Relaxed structures: amorphous Sc0.6Ti0.4O1.24N0.31 on 4H-SiC

The learned potential PET-MAD made the insulator by melting and quenching. DFT then relaxed each cell, the stacks only partly.

A periodic stack with two interfaces, and hydrogen caps where the channel is cut (C120H24N14O59Sc24Si120Ti16), relaxed in r2SCAN:
377
Lattice="9.2284 5.328 0 -9.2284 5.328 0 0 0 43.6369" pbc="T T T"
Si -6.206 5.331 0.032
Si -3.144 5.368 0.003
Si 3.044 5.362 -0.003
Si 4.594 2.696 0.064
Si -0.014 5.346 0.076
Si 1.487 8.041 0.086
C -3.102 1.825 0.533
C 7.656 4.443 0.525
C -0.027 1.824 0.602
C 3.044 1.793 0.604
C -4.656 4.46 0.616
C -1.582 4.479 0.603
C 4.588 4.472 0.62
C -3.099 7.123 0.64
C -0.043 7.124 0.622
C 3.039 7.139 0.632
C -7.742 4.484 0.655
C 1.521 4.474 0.662
Si -3.079 1.785 2.47
Si -0.007 1.784 2.499
Si 3.068 1.777 2.513
Si -7.702 4.45 2.527
Si -4.621 4.438 2.511
Si -1.549 4.441 2.513
Si 1.539 4.444 2.53
Si 4.615 4.447 2.504
Si 7.682 4.436 2.462
Si -3.074 7.108 2.519
Si -0.01 7.109 2.519
Si 3.075 7.109 2.513
C -1.538 0.888 3.142
C 1.538 0.888 3.142
C -6.152 3.552 3.142
C -3.076 3.552 3.142
C 0 3.552 3.142
C 3.076 3.552 3.142
C 6.152 3.552 3.142
C -4.614 6.216 3.142
C -1.538 6.216 3.142
C 1.538 6.216 3.142
C 4.614 6.216 3.142
C 0 8.88 3.142
Si -1.538 0.888 5.036
Si 1.538 0.888 5.036
Si -6.152 3.552 5.036
Si -3.076 3.552 5.036
Si 0 3.552 5.036
Si 3.076 3.552 5.036
Si 6.152 3.552 5.036
Si -4.614 6.216 5.036
Si -1.538 6.216 5.036
Si 1.538 6.216 5.036
Si 4.614 6.216 5.036
Si 0 8.88 5.036
C -3.076 1.776 5.666
C 0 1.776 5.666
C 3.076 1.776 5.666
C -7.69 4.44 5.666
C -4.614 4.44 5.666
C -1.538 4.44 5.666
C 1.538 4.44 5.666
C 4.614 4.44 5.666
C 7.69 4.44 5.666
C -3.076 7.104 5.666
C 0 7.104 5.666
C 3.076 7.104 5.666
Si -3.076 1.776 7.554
Si 0 1.776 7.554
Si 3.076 1.776 7.554
Si -7.69 4.44 7.554
Si -4.614 4.44 7.554
Si -1.538 4.44 7.554
Si 1.538 4.44 7.554
Si 4.614 4.44 7.554
Si 7.69 4.44 7.554
Si -3.076 7.104 7.554
Si 0 7.104 7.554
Si 3.076 7.104 7.554
C 0 0 8.178
C -4.614 2.664 8.178
C -1.538 2.664 8.178
C 1.538 2.664 8.178
C 4.614 2.664 8.178
C -6.152 5.328 8.178
C -3.076 5.328 8.178
C 0 5.328 8.178
C 3.076 5.328 8.178
C 6.152 5.328 8.178
C -1.538 7.992 8.178
C 1.538 7.992 8.178
Si 0 0 10.071
Si -4.614 2.664 10.071
Si -1.538 2.664 10.071
Si 1.538 2.664 10.071
Si 4.614 2.664 10.071
Si -6.152 5.328 10.071
Si -3.076 5.328 10.071
Si 0 5.328 10.071
Si 3.076 5.328 10.071
Si 6.152 5.328 10.071
Si -1.538 7.992 10.071
Si 1.538 7.992 10.071
C -3.076 1.776 10.702
C 0 1.776 10.702
C 3.076 1.776 10.702
C -7.69 4.44 10.702
C -4.614 4.44 10.702
C -1.538 4.44 10.702
C 1.538 4.44 10.702
C 4.614 4.44 10.702
C 7.69 4.44 10.702
C -3.076 7.104 10.702
C 0 7.104 10.702
C 3.076 7.104 10.702
H -3.076 1.776 11.772
H 0 1.776 11.772
H 3.076 1.776 11.772
H -7.69 4.44 11.772
H -4.614 4.44 11.772
H -1.538 4.44 11.772
H 1.538 4.44 11.772
H 4.614 4.44 11.772
H 7.69 4.44 11.772
H -3.076 7.104 11.772
H 0 7.104 11.772
H 3.076 7.104 11.772
H -3.076 1.776 15.632
H 0 1.776 15.632
H 3.076 1.776 15.632
H -7.69 4.44 15.632
H -4.614 4.44 15.632
H -1.538 4.44 15.632
H 1.538 4.44 15.632
H 4.614 4.44 15.632
H 7.69 4.44 15.632
H -3.076 7.104 15.632
H 0 7.104 15.632
H 3.076 7.104 15.632
C -3.076 1.776 16.702
C 0 1.776 16.702
C 3.076 1.776 16.702
C -7.69 4.44 16.702
C -4.614 4.44 16.702
C -1.538 4.44 16.702
C 1.538 4.44 16.702
C 4.614 4.44 16.702
C 7.69 4.44 16.702
C -3.076 7.104 16.702
C 0 7.104 16.702
C 3.076 7.104 16.702
Si 0 0 17.333
Si -4.614 2.664 17.333
Si -1.538 2.664 17.333
Si 1.538 2.664 17.333
Si 4.614 2.664 17.333
Si -6.152 5.328 17.333
Si -3.076 5.328 17.333
Si 0 5.328 17.333
Si 3.076 5.328 17.333
Si 6.152 5.328 17.333
Si -1.538 7.992 17.333
Si 1.538 7.992 17.333
C 0 0 19.227
C -4.614 2.664 19.227
C -1.538 2.664 19.227
C 1.538 2.664 19.227
C 4.614 2.664 19.227
C -6.152 5.328 19.227
C -3.076 5.328 19.227
C 0 5.328 19.227
C 3.076 5.328 19.227
C 6.152 5.328 19.227
C -1.538 7.992 19.227
C 1.538 7.992 19.227
Si -3.076 1.776 19.85
Si 0 1.776 19.85
Si 3.076 1.776 19.85
Si -7.69 4.44 19.85
Si -4.614 4.44 19.85
Si -1.538 4.44 19.85
Si 1.538 4.44 19.85
Si 4.614 4.44 19.85
Si 7.69 4.44 19.85
Si -3.076 7.104 19.85
Si 0 7.104 19.85
Si 3.076 7.104 19.85
C -3.076 1.776 21.738
C 0 1.776 21.738
C 3.076 1.776 21.738
C -7.69 4.44 21.738
C -4.614 4.44 21.738
C -1.538 4.44 21.738
C 1.538 4.44 21.738
C 4.614 4.44 21.738
C 7.69 4.44 21.738
C -3.076 7.104 21.738
C 0 7.104 21.738
C 3.076 7.104 21.738
Si -1.538 0.888 22.369
Si 1.538 0.888 22.369
Si -6.152 3.552 22.369
Si -3.076 3.552 22.369
Si 0 3.552 22.369
Si 3.076 3.552 22.369
Si 6.152 3.552 22.369
Si -4.614 6.216 22.369
Si -1.538 6.216 22.369
Si 1.538 6.216 22.369
Si 4.614 6.216 22.369
Si 0 8.88 22.369
C -1.538 0.888 24.262
C 1.538 0.888 24.262
C -6.152 3.552 24.262
C -3.076 3.552 24.262
C 0 3.552 24.262
C 3.076 3.552 24.262
C 6.152 3.552 24.262
C -4.614 6.216 24.262
C -1.538 6.216 24.262
C 1.538 6.216 24.262
C 4.614 6.216 24.262
C 0 8.88 24.262
Si 0.009 1.772 24.913
Si -4.608 4.441 24.889
Si -1.535 4.429 24.908
Si 1.548 4.439 24.915
Si 4.618 4.434 24.905
Si -6.152 7.1 24.887
Si -3.069 7.091 24.906
Si 0 7.096 24.871
Si 3.081 7.099 24.887
Si 6.167 7.091 24.894
Si -1.538 9.766 24.908
Si 1.539 9.761 24.894
C 0.018 7.062 26.732
C 0.052 1.749 26.822
C -4.587 4.428 26.784
C -1.509 4.387 26.81
C 1.579 4.434 26.848
C 4.634 4.399 26.801
C -6.134 7.076 26.768
C -3.044 7.053 26.801
C 3.112 7.088 26.787
C 6.2 7.055 26.785
C -1.514 9.744 26.801
C 1.561 9.728 26.788
Si -4.552 2.648 27.311
Si -6.133 5.307 27.382
Si 0.008 5.31 27.395
Si -4.587 7.933 27.388
Si 1.535 7.936 27.36
Si -1.496 7.955 27.404
Si 0.035 10.614 27.447
Si -1.487 2.602 27.452
Si 1.594 2.643 27.45
Si -3.037 5.27 27.483
Si 3.141 5.324 27.461
Si 6.171 5.264 27.474
O -4.401 2.612 28.988
O -6.163 5.343 29.033
O -4.593 7.829 29.021
O 1.44 7.835 29.009
O -1.451 2.493 29.122
O 1.731 2.702 29.112
O -3.003 5.066 29.105
O -0.007 5.364 29.058
O 3.33 5.509 29.119
N -1.392 7.875 29.107
O 0.051 10.595 29.075
N 6.103 5.249 29.234
Ti 4.733 6.431 30.001
Ti -0.131 7.061 30.194
Sc 2.352 9.148 30.226
Sc -3.007 8.406 30.289
Sc -2.615 3.638 30.406
Sc 0.884 4.081 30.447
Sc 7.907 5.9 30.355
Sc -6.04 7.014 30.361
O 1.186 5.826 31.27
O 6.206 6.881 31.333
N 3.609 7.801 31.351
O -4.561 7.881 31.498
O -0.81 3.71 31.62
N -1.442 6.923 31.634
O 7.171 4.355 31.756
N -6.27 5.167 31.771
N 0.778 8.575 31.756
O 0.164 0.741 31.897
O 1.985 2.894 31.861
O -3.339 4.435 32.228
Sc 2.128 6.912 32.53
Ti -5.039 3.731 32.618
Ti -0.994 8.434 32.636
Ti -7.782 4.876 32.804
Sc 0.264 2.416 32.921
Sc 3.8 3.264 33.035
Sc -1.653 5.273 33.053
Sc 6.12 6.065 33.285
O 2.759 5 33.524
O 4.684 7.364 33.829
O -6.409 3.817 33.978
O 5.464 4.256 34.022
O 0.027 4.354 34.133
O -1.375 1.276 34.248
O -0.02 9.457 34.177
O 1.284 1.101 34.342
O -1.599 7.337 34.266
O -5.057 7.211 34.438
O 1.4 6.931 34.535
Ti 1.697 5.091 34.934
O -2.446 4.583 34.994
Sc -3.395 7.999 35.228
Ti -0.189 0.314 35.31
Sc 3.39 7.721 35.412
Sc -0.118 7.734 35.693
Sc 2.757 1.754 35.867
O 1.581 3.441 35.919
Sc -0.487 3.724 36.053
O 3.073 5.75 36.261
Ti -3.355 4.492 36.504
O -4.033 2.795 36.583
O -0.659 9.525 36.564
O 0.182 5.767 36.701
O -0.686 1.723 36.785
O -7.603 5.772 36.946
N 4.227 2.906 36.978
O -4.934 5.463 37.06
N -2.467 7.058 37.055
N 2.14 8.245 37.097
O 5.987 5.202 37.194
Ti 4.254 4.745 37.323
O -1.897 4.027 37.56
Sc -2.543 1.727 37.739
Ti -6.46 4.396 37.967
Ti -4.068 7.047 38.099
Sc 1.845 6.402 38.163
Sc -1.764 8.973 38.192
Ti 0.443 0.731 38.442
Ti -1.13 5.812 38.414
O 3.586 5.358 38.877
O 7.973 5.478 38.984
O -0.52 7.556 38.977
O -5.201 3.89 39.412
N -7.616 4.977 39.427
O -3.26 8.325 39.39
N 0.26 5.125 39.465
O -2.7 5.662 39.498
O -2.99 2.091 39.636
O 0.547 2.183 39.566
O -5.1 6.693 39.823
O 2.135 7.342 39.921
Sc -3.481 3.875 40.494
Sc 2.246 1.307 40.717
Sc 4.346 6.116 40.775
Sc 0.221 6.959 40.829
Ti 0.231 3.705 40.913
Sc 7.608 6.248 40.884
Ti -3.501 7.123 40.855
Ti 2.795 8.838 40.858
N 6.021 5.497 41.807
N 4.335 8.137 41.803
O -1.419 2.882 41.855
N 1.522 2.89 41.901
O -1.63 7.692 41.876
O -0.052 0.222 41.953
O -6.326 5.22 42.005
O -3.274 5.413 41.98
O 3.048 5.428 42.02
O 0.013 5.284 42.055
O -4.548 7.948 42.058
O 1.374 8.156 42.082
Si 6.101 5.356 43.505
Si -1.586 7.973 43.537
Si -0.036 0.049 43.577
Si -1.545 2.727 43.591
Si 1.521 2.73 43.629
Si 4.542 8.031 43.559

A periodic stack with two interfaces, and hydrogen caps where the channel is cut (C120H24N14O59Sc24Si120Ti16), relaxed in r2SCAN:
377
Lattice="9.2284 5.328 0 -9.2284 5.328 0 0 0 45.8243" pbc="T T T"
Si -1.526 2.679 0.014
Si -6.171 5.312 0.009
Si -0.002 5.327 0.026
Si 9.202 5.341 0.012
Si 1.536 7.997 0.013
Si 1.536 2.668 0.059
C -3.087 1.787 0.566
C -1.543 4.446 0.631
C 1.545 4.449 0.622
C 4.625 4.441 0.62
C 7.679 4.433 0.606
C -4.615 4.45 0.605
C -6.149 7.101 0.612
C -3.079 7.098 0.605
C -0.003 7.104 0.609
C 3.081 7.102 0.612
C 1.513 9.774 0.639
C -0.005 1.785 0.653
Si 0 1.778 2.528
Si -4.613 4.441 2.502
Si -1.54 4.441 2.513
Si 1.54 4.443 2.517
Si 4.619 4.44 2.507
Si -6.149 7.101 2.512
Si -3.078 7.101 2.5
Si -0.002 7.104 2.51
Si 3.08 7.102 2.506
Si 6.148 7.106 2.496
Si -1.541 9.764 2.507
Si 1.532 9.769 2.516
C -1.538 0.888 3.142
C 1.538 0.888 3.142
C -6.152 3.552 3.142
C -3.076 3.552 3.142
C 0 3.552 3.142
C 3.076 3.552 3.142
C 6.152 3.552 3.142
C -4.614 6.216 3.142
C -1.538 6.216 3.142
C 1.538 6.216 3.142
C 4.614 6.216 3.142
C 0 8.88 3.142
Si -1.538 0.888 5.036
Si 1.538 0.888 5.036
Si -6.152 3.552 5.036
Si -3.076 3.552 5.036
Si 0 3.552 5.036
Si 3.076 3.552 5.036
Si 6.152 3.552 5.036
Si -4.614 6.216 5.036
Si -1.538 6.216 5.036
Si 1.538 6.216 5.036
Si 4.614 6.216 5.036
Si 0 8.88 5.036
C -3.076 1.776 5.666
C 0 1.776 5.666
C 3.076 1.776 5.666
C -7.69 4.44 5.666
C -4.614 4.44 5.666
C -1.538 4.44 5.666
C 1.538 4.44 5.666
C 4.614 4.44 5.666
C 7.69 4.44 5.666
C -3.076 7.104 5.666
C 0 7.104 5.666
C 3.076 7.104 5.666
Si -3.076 1.776 7.554
Si 0 1.776 7.554
Si 3.076 1.776 7.554
Si -7.69 4.44 7.554
Si -4.614 4.44 7.554
Si -1.538 4.44 7.554
Si 1.538 4.44 7.554
Si 4.614 4.44 7.554
Si 7.69 4.44 7.554
Si -3.076 7.104 7.554
Si 0 7.104 7.554
Si 3.076 7.104 7.554
C 0 0 8.178
C -4.614 2.664 8.178
C -1.538 2.664 8.178
C 1.538 2.664 8.178
C 4.614 2.664 8.178
C -6.152 5.328 8.178
C -3.076 5.328 8.178
C 0 5.328 8.178
C 3.076 5.328 8.178
C 6.152 5.328 8.178
C -1.538 7.992 8.178
C 1.538 7.992 8.178
Si 0 0 10.071
Si -4.614 2.664 10.071
Si -1.538 2.664 10.071
Si 1.538 2.664 10.071
Si 4.614 2.664 10.071
Si -6.152 5.328 10.071
Si -3.076 5.328 10.071
Si 0 5.328 10.071
Si 3.076 5.328 10.071
Si 6.152 5.328 10.071
Si -1.538 7.992 10.071
Si 1.538 7.992 10.071
C -3.076 1.776 10.702
C 0 1.776 10.702
C 3.076 1.776 10.702
C -7.69 4.44 10.702
C -4.614 4.44 10.702
C -1.538 4.44 10.702
C 1.538 4.44 10.702
C 4.614 4.44 10.702
C 7.69 4.44 10.702
C -3.076 7.104 10.702
C 0 7.104 10.702
C 3.076 7.104 10.702
H -3.076 1.776 11.772
H 0 1.776 11.772
H 3.076 1.776 11.772
H -7.69 4.44 11.772
H -4.614 4.44 11.772
H -1.538 4.44 11.772
H 1.538 4.44 11.772
H 4.614 4.44 11.772
H 7.69 4.44 11.772
H -3.076 7.104 11.772
H 0 7.104 11.772
H 3.076 7.104 11.772
H -3.076 1.776 15.632
H 0 1.776 15.632
H 3.076 1.776 15.632
H -7.69 4.44 15.632
H -4.614 4.44 15.632
H -1.538 4.44 15.632
H 1.538 4.44 15.632
H 4.614 4.44 15.632
H 7.69 4.44 15.632
H -3.076 7.104 15.632
H 0 7.104 15.632
H 3.076 7.104 15.632
C -3.076 1.776 16.702
C 0 1.776 16.702
C 3.076 1.776 16.702
C -7.69 4.44 16.702
C -4.614 4.44 16.702
C -1.538 4.44 16.702
C 1.538 4.44 16.702
C 4.614 4.44 16.702
C 7.69 4.44 16.702
C -3.076 7.104 16.702
C 0 7.104 16.702
C 3.076 7.104 16.702
Si 0 0 17.333
Si -4.614 2.664 17.333
Si -1.538 2.664 17.333
Si 1.538 2.664 17.333
Si 4.614 2.664 17.333
Si -6.152 5.328 17.333
Si -3.076 5.328 17.333
Si 0 5.328 17.333
Si 3.076 5.328 17.333
Si 6.152 5.328 17.333
Si -1.538 7.992 17.333
Si 1.538 7.992 17.333
C 0 0 19.227
C -4.614 2.664 19.227
C -1.538 2.664 19.227
C 1.538 2.664 19.227
C 4.614 2.664 19.227
C -6.152 5.328 19.227
C -3.076 5.328 19.227
C 0 5.328 19.227
C 3.076 5.328 19.227
C 6.152 5.328 19.227
C -1.538 7.992 19.227
C 1.538 7.992 19.227
Si -3.076 1.776 19.85
Si 0 1.776 19.85
Si 3.076 1.776 19.85
Si -7.69 4.44 19.85
Si -4.614 4.44 19.85
Si -1.538 4.44 19.85
Si 1.538 4.44 19.85
Si 4.614 4.44 19.85
Si 7.69 4.44 19.85
Si -3.076 7.104 19.85
Si 0 7.104 19.85
Si 3.076 7.104 19.85
C -3.076 1.776 21.738
C 0 1.776 21.738
C 3.076 1.776 21.738
C -7.69 4.44 21.738
C -4.614 4.44 21.738
C -1.538 4.44 21.738
C 1.538 4.44 21.738
C 4.614 4.44 21.738
C 7.69 4.44 21.738
C -3.076 7.104 21.738
C 0 7.104 21.738
C 3.076 7.104 21.738
Si -1.538 0.888 22.369
Si 1.538 0.888 22.369
Si -6.152 3.552 22.369
Si -3.076 3.552 22.369
Si 0 3.552 22.369
Si 3.076 3.552 22.369
Si 6.152 3.552 22.369
Si -4.614 6.216 22.369
Si -1.538 6.216 22.369
Si 1.538 6.216 22.369
Si 4.614 6.216 22.369
Si 0 8.88 22.369
C -1.538 0.888 24.262
C 1.538 0.888 24.262
C -6.152 3.552 24.262
C -3.076 3.552 24.262
C 0 3.552 24.262
C 3.076 3.552 24.262
C 6.152 3.552 24.262
C -4.614 6.216 24.262
C -1.538 6.216 24.262
C 1.538 6.216 24.262
C 4.614 6.216 24.262
C 0 8.88 24.262
Si -3.079 1.778 24.889
Si -0.002 1.772 24.885
Si 3.075 1.775 24.897
Si -4.616 4.438 24.886
Si -1.534 4.441 24.899
Si 1.542 4.438 24.9
Si 4.614 4.438 24.897
Si -3.073 7.104 24.899
Si 0.005 7.099 24.913
Si 3.074 7.104 24.899
Si -1.539 9.761 24.886
Si 1.536 9.763 24.896
C -3.081 1.783 26.781
C -0.008 1.761 26.778
C -4.618 4.433 26.774
C -1.527 4.436 26.81
C 1.547 4.426 26.797
C 4.614 4.435 26.786
C -6.157 7.098 26.788
C -3.069 7.101 26.786
C 0.013 7.086 26.812
C 3.075 7.101 26.79
C -1.541 9.745 26.763
C 1.534 9.759 26.797
Si -1.537 2.652 27.379
Si 1.534 2.651 27.409
Si -6.152 5.321 27.386
Si -3.078 5.332 27.382
Si 0.022 5.315 27.448
Si 3.085 5.321 27.408
Si 6.159 5.314 27.388
Si -4.61 7.991 27.428
Si -1.53 7.972 27.441
Si 4.602 7.989 27.4
Si -0.021 10.629 27.364
Si 1.544 7.983 27.471
O -3.144 5.268 29.025
O -4.615 7.944 29.036
O -1.521 2.639 29.074
O 1.413 2.579 29.055
O -4.636 2.682 29.083
O 0.137 5.219 29.102
O -6.149 5.304 29.054
O 9.159 5.301 29.052
O 3.091 5.4 29.06
N 6.261 5.438 29.088
O -1.429 7.995 29.058
N 1.6 8.013 29.207
Ti 7.602 6.066 30.138
Sc -3.074 3.643 30.223
Sc -7.656 6.223 30.226
Sc -4.502 6.404 30.232
Sc 4.618 5.961 30.315
Sc 1.599 6.154 30.319
Sc -0.12 8.625 30.347
Sc 0.046 3.527 30.408
Ti 3.006 8.777 30.431
O -4.621 4.413 31.227
O 6.266 7.031 31.251
O 1.459 9.752 31.321
N -0.085 1.595 31.354
O 7.787 4.602 31.393
N 3.199 7.218 31.361
O -6.157 6.707 31.474
O 1.351 4.568 31.602
O -3.262 6.896 31.671
N -1.548 4.125 31.787
O 4.491 4.576 31.768
O 0.35 7.129 31.879
Sc -3.12 8.809 32.088
Ti -0.117 0.256 32.726
Ti -2.008 2.483 32.776
Sc 2.871 4.383 33.022
Sc -3.217 5.22 33
Sc -0.176 5.336 32.995
Ti -6.207 6.175 33.261
Sc 4.053 7.642 33.338
Ti 1.081 8.125 33.489
N -3.348 3.14 33.685
O 2.669 8.978 33.692
N -0.364 9.251 33.758
O -1.239 1.104 33.903
O 3.064 2.6 33.896
O -7.951 6.044 34.049
O -1.731 6.12 34.014
O -3.042 8.678 33.988
O -4.781 5.693 34.08
O 3.227 6.003 34.224
N 0.942 4.333 34.4
Ti -1.567 7.923 34.67
N 0.61 7.256 35.094
Sc 1.478 2.557 35.158
Sc 8.979 5.197 35.586
Sc 1.778 5.661 35.674
N -1.339 8.729 36.344
O 0.42 1.526 36.592
O 2.427 3.56 36.756
O 1.077 9.635 36.919
Ti 0.175 7.983 37.023
N 0.622 6.028 37.678
Sc 0.737 3.821 38.037
Ti 3.524 2.807 38.204
Ti -7.877 5.828 38.197
O 5.19 3.194 38.579
N -6.114 6.319 38.679
O 0.438 1.983 39.1
O -0.577 8.284 39.106
O -2.003 6.105 39.181
O 2.439 3.667 39.368
Ti -0.24 6.168 39.416
N -7.885 4.718 39.678
Sc -2.579 7.856 39.698
O 0.055 4.401 39.792
Ti -6.292 5.434 40.539
Ti 1.214 2.772 40.608
Ti 0.118 9.011 40.789
O 0.075 7.159 41.26
N 2.581 1.718 41.502
O -1.369 9.796 41.598
O -5.074 4.455 41.684
O -2.726 7.309 41.684
O -0.037 1.995 42.022
O 1.358 4.143 42.022
O 4.635 4.4 41.992
O 3.052 7.28 41.973
O -3.121 1.941 42.1
O -1.457 4.51 42.108
O 1.519 9.732 42.052
Sc -3.37 3.892 42.672
Sc -1.209 6.461 42.736
Sc -1.581 0.919 42.782
Sc 4.508 6.244 42.791
Sc 3.112 3.534 42.913
Sc -3.072 8.789 42.915
Ti -0.124 3.71 43.031
Ti 2.8 8.681 42.957
Sc -7.729 6.149 43.121
O -4.728 2.773 44.114
O -3.015 5.291 44.137
O 6.197 5.33 44.121
O -0.114 0.162 44.2
O -1.45 2.694 44.18
O 1.526 2.671 44.216
O 4.613 2.732 44.162
O -6.287 5.236 44.199
O 3.183 5.244 44.168
O -0.044 5.263 44.194
O -1.587 7.933 44.159
O 1.612 8.013 44.219
Si -4.64 2.694 45.797
Si -3.073 5.33 45.764
Si 3.09 5.323 45.802
Si 6.154 5.326 45.8
Si -4.609 7.99 45.81
Si -1.542 7.979 45.808
